Relaxed structures: P-3m1 Ag2F(01-11) on I41/amd WB(112)

6 cells of Ag2F(01-11) on 3 of WB(112), with [5-1-4-3] along [3-1-1]; the film is strained by +3.0% and +0.3% in the plane and −2.0% along its normal. The learned potential PET-MAD placed the film on the substrate, for up to three pairs of terminations. DFT then relaxed up to 6 Å on each side of the interface, with the rest of the substrate held and the rest of the film rigid, and the same atoms of each slab alone.

The interface (60 Ag, 72 B, 30 F and 72 W atoms), relaxed in r2SCAN+rVV10:
234
Lattice="4.4171 8.7029 0 -8.8342 8.7029 0 0 0 36" pbc="T T F"
B -1.131 1.591 6.562
B -4.389 5.942 6.561
B 0.028 5.942 6.561
B -5.548 10.294 6.562
B -1.131 10.294 6.562
B -4.389 14.645 6.561
B -3.369 4.543 6.783
B 1.048 4.543 6.783
B -6.564 8.894 6.779
B -2.147 8.894 6.779
B 2.27 8.894 6.779
B -3.369 13.245 6.783
W 1.096 2.173 6.883
W -6.612 6.526 6.883
W -2.194 6.526 6.883
W 2.223 6.526 6.883
W -3.321 10.876 6.883
W 1.096 10.876 6.883
W -1.132 3.921 7.183
W -4.384 8.273 7.182
W 0.033 8.273 7.182
W -5.549 12.624 7.183
W -1.132 12.624 7.183
W -4.384 16.976 7.182
B -2.196 5.311 8.705
B 2.221 5.311 8.705
B -7.745 9.663 8.707
B -3.327 9.663 8.707
B 1.09 9.663 8.707
B -2.196 14.014 8.705
W -1.126 1.65 8.897
W -4.395 6.001 8.897
W 0.022 6.001 8.897
W -5.543 10.353 8.897
W -1.126 10.353 8.897
W -4.395 14.704 8.897
W -3.322 3.353 9.263
W 1.095 3.353 9.263
W -6.617 7.703 9.263
W -2.2 7.703 9.263
W 2.217 7.703 9.263
W -3.322 12.056 9.263
B -1.11 4.036 9.429
B -4.415 8.387 9.43
B 0.002 8.387 9.43
B -5.527 12.739 9.429
B -1.11 12.739 9.429
B -4.415 17.09 9.43
B -4.413 4.769 10.809
B 0.004 4.769 10.809
B -5.527 9.119 10.808
B -1.11 9.119 10.808
B 3.307 9.119 10.808
B -4.413 13.472 10.809
W -2.2 5.453 10.974
W 2.217 5.453 10.974
W -7.739 9.804 10.975
W -3.322 9.804 10.975
W 1.095 9.804 10.975
W -2.2 14.156 10.974
W -1.104 2.824 11.422
W -4.417 7.175 11.422
W 0 7.175 11.422
W -5.521 11.526 11.422
W -1.104 11.526 11.422
W -4.417 15.878 11.422
B -3.313 3.49 11.597
B 1.104 3.49 11.597
B -6.626 7.841 11.597
B -2.209 7.841 11.597
B 2.209 7.841 11.597
B -3.313 12.193 11.597
B -2.209 4.224 12.931
B -7.73 8.576 12.931
B -3.313 8.576 12.931
B 1.104 8.576 12.931
B -6.626 12.927 12.931
B -2.209 12.927 12.931
W -4.414 4.91 13.112
W 0.002 4.907 13.126
W -5.524 9.26 13.116
W -1.103 9.256 13.126
W 3.311 9.258 13.106
W -4.417 13.614 13.114
W 1.097 2.279 13.576
W -6.625 6.633 13.566
W -2.203 6.63 13.574
W 2.21 6.625 13.578
W -3.321 10.985 13.565
W 1.1 10.987 13.572
B -1.104 2.957 13.745
B -4.413 7.301 13.738
B 0 7.299 13.749
B -5.52 11.654 13.736
B -1.103 11.654 13.739
B -4.417 16.01 13.733
B 0.009 3.691 15.115
B -5.539 8.043 15.098
B -1.122 8.043 15.12
B 3.292 8.046 15.084
B -4.403 12.397 15.097
B 0.007 12.39 15.093
W -2.201 4.365 15.299
W -7.751 8.716 15.28
W -3.325 8.711 15.296
W 1.101 8.71 15.286
W -6.618 13.058 15.28
W -2.2 13.068 15.26
W -1.135 1.712 15.647
W -4.413 14.792 15.649
W -4.387 6.082 15.658
W 0.028 6.081 15.694
W -5.542 10.425 15.655
W -1.142 10.423 15.674
B -6.627 6.749 15.845
B -3.319 11.101 15.838
B 1.102 2.397 15.861
B -2.206 6.764 15.878
B 2.215 6.773 15.874
B 1.098 11.098 15.861
W -5.569 8.144 17.347
W -4.391 12.485 17.331
W -0.016 12.494 17.334
W 0.013 3.784 17.376
W -1.106 8.163 17.385
W 3.287 8.151 17.435
B -2.198 3.162 17.511
B -3.361 7.498 17.541
B 1.06 7.491 17.538
B -6.583 11.866 17.54
B -2.2 11.848 17.583
B -3.36 16.218 17.567
W -2.231 5.53 17.737
W 2.225 5.537 17.72
W -7.737 9.884 17.731
W -3.359 9.87 17.725
W -2.21 14.219 17.699
W 1.07 9.932 17.758
B -1.1 1.792 17.888
B -4.383 14.817 17.918
B -4.433 6.148 17.956
B 0.019 6.115 18.023
B -5.541 10.492 17.954
B -1.156 10.484 18.018
F 3.006 8.057 19.52
F -2.745 5.207 19.842
F 2.486 5.577 19.808
F -3.543 9.331 19.805
F 1.572 10.062 19.78
Ag -7.104 12.069 19.949
Ag -5.555 6.705 20.013
Ag -0.53 1.982 20.121
Ag -0.473 4.851 20.115
Ag -1.947 7.492 20.105
Ag -5.898 9.6 20.068
Ag -2.613 11.693 20.063
Ag -3.809 14.092 20.06
Ag 0.783 7.375 20.159
Ag -8.09 8.113 20.219
Ag -0.681 9.838 20.235
Ag -0.208 12.715 20.201
F -4.908 11.877 20.443
F -4.525 7.218 21.988
F 1.922 7.293 22.308
Ag -1.621 3.337 22.367
F -3.967 4.37 22.422
Ag 3.472 9.143 22.426
Ag -3.064 9.174 22.353
F -5.434 9.958 22.394
Ag -2.02 13.997 22.358
Ag 1.058 2.37 22.49
Ag -2.346 6.172 22.474
Ag -0.433 8.248 22.545
F 1.172 10.188 22.51
Ag -3.968 12.038 22.537
F -6.295 13.06 22.514
Ag -4.702 15.008 22.468
Ag 0.382 5.344 22.593
Ag -6.974 8.133 22.617
Ag -1.164 11.197 22.57
Ag -3.137 4.535 24.719
Ag -3.873 7.436 24.719
Ag 2.752 7.436 24.719
Ag -4.61 10.337 24.719
Ag 2.016 10.337 24.719
Ag -5.346 13.238 24.719
Ag -0.357 3.537 24.843
F -5.425 5.489 24.785
F 1.201 5.489 24.785
Ag -1.093 6.438 24.843
F -6.161 8.39 24.785
F 0.465 8.39 24.785
Ag -8.455 9.339 24.843
Ag -1.829 9.339 24.843
F -6.897 11.291 24.785
F -0.271 11.291 24.785
Ag -2.565 12.24 24.843
Ag -3.301 15.141 24.843
Ag -4.597 5.652 27.014
Ag 2.029 5.652 27.014
Ag -5.333 8.553 27.014
Ag 1.292 8.553 27.014
Ag -6.069 11.454 27.014
Ag 0.556 11.454 27.014
F 0.431 3.743 27.053
F -0.306 6.643 27.053
F -7.667 9.544 27.053
F -1.042 9.544 27.053
F -1.778 12.445 27.053
F -2.514 15.346 27.053
Ag -1.093 1.844 27.159
Ag -1.829 4.745 27.159
Ag -2.565 7.646 27.159
Ag -3.302 10.546 27.159
Ag -4.038 13.447 27.159
Ag -4.774 16.349 27.159
Ag 1.359 3.918 29.32
Ag -6.003 6.819 29.32
Ag 0.623 6.819 29.32
Ag -6.739 9.72 29.32
Ag -0.113 9.72 29.32
Ag -0.849 12.621 29.32
Ag -2.497 3.031 29.419
Ag -3.233 5.932 29.419
Ag -3.969 8.833 29.419
Ag 2.656 8.833 29.419
Ag -4.705 11.734 29.419
Ag -5.442 14.635 29.419
F -0.202 2.026 29.525
F -0.938 4.927 29.525
F -1.674 7.828 29.525
F -2.41 10.729 29.525
F -3.146 13.63 29.525
F -3.882 16.531 29.525

The strained slab of P-3m1 Ag2F(01-11) alone (60 Ag and 30 F atoms), relaxed in r2SCAN+rVV10:
90
Lattice="4.4171 8.7029 0 -8.8342 8.7029 0 0 0 23.04" pbc="T T F"
F -2.572 3.186 6.826
F -3.315 6.086 6.826
F -4.046 8.988 6.825
F 2.578 8.987 6.827
F -4.783 11.888 6.825
F -5.52 14.79 6.826
Ag -0.256 2.196 6.871
Ag -0.994 5.1 6.871
Ag -1.729 7.998 6.871
Ag -2.464 10.897 6.87
Ag -3.201 13.8 6.871
Ag -3.936 16.7 6.87
Ag 1.756 4.217 6.992
Ag -5.605 7.118 6.99
Ag 1.02 7.117 6.991
Ag -6.341 10.018 6.99
Ag 0.285 10.019 6.99
Ag -0.453 12.918 6.992
Ag -1.679 3.379 9.137
Ag -2.417 6.281 9.137
Ag -3.152 9.181 9.137
Ag 3.473 9.181 9.137
Ag -3.888 12.082 9.136
Ag -4.625 14.983 9.137
Ag 1.07 2.472 9.275
F -3.953 4.361 9.261
Ag 0.331 5.373 9.276
F -4.691 7.261 9.262
F 1.936 7.261 9.261
Ag -7.03 8.274 9.275
Ag -0.404 8.274 9.276
F -5.425 10.162 9.261
F 1.2 10.162 9.261
Ag -1.14 11.176 9.275
F -6.162 13.063 9.262
Ag -1.877 14.076 9.276
Ag -3.145 4.586 11.461
F -5.432 5.54 11.528
F 1.194 5.54 11.528
Ag -3.881 7.487 11.461
Ag 2.745 7.487 11.461
F -6.168 8.441 11.528
F 0.457 8.441 11.528
Ag -4.617 10.388 11.461
Ag 2.009 10.388 11.461
F -6.905 11.342 11.528
F -0.279 11.342 11.528
Ag -5.353 13.289 11.461
Ag -0.364 3.588 11.585
Ag -1.1 6.489 11.585
Ag -8.462 9.39 11.585
Ag -1.837 9.39 11.585
Ag -2.573 12.291 11.585
Ag -3.309 15.192 11.585
F 0.423 3.794 13.795
Ag -4.605 5.703 13.756
Ag 2.021 5.703 13.756
F -0.313 6.695 13.795
Ag -5.341 8.604 13.756
Ag 1.285 8.604 13.756
F -7.675 9.595 13.795
F -1.049 9.595 13.795
Ag -6.077 11.505 13.756
Ag 0.549 11.505 13.756
F -1.786 12.497 13.795
F -2.522 15.398 13.795
Ag -1.101 1.895 13.901
Ag -1.837 4.796 13.901
Ag -2.573 7.697 13.901
Ag -3.309 10.598 13.901
Ag -4.045 13.499 13.901
Ag -4.782 16.4 13.901
Ag 1.352 3.969 16.062
Ag -6.01 6.87 16.062
Ag 0.615 6.87 16.062
Ag -6.746 9.771 16.062
Ag -0.121 9.771 16.062
Ag -0.857 12.672 16.062
Ag -2.505 3.082 16.162
Ag -3.241 5.983 16.162
Ag -3.977 8.884 16.162
Ag 2.649 8.884 16.162
Ag -4.713 11.785 16.162
Ag -5.449 14.686 16.162
F -0.209 2.077 16.268
F -0.945 4.978 16.268
F -1.682 7.879 16.268
F -2.418 10.78 16.268
F -3.154 13.681 16.268
F -3.89 16.582 16.268
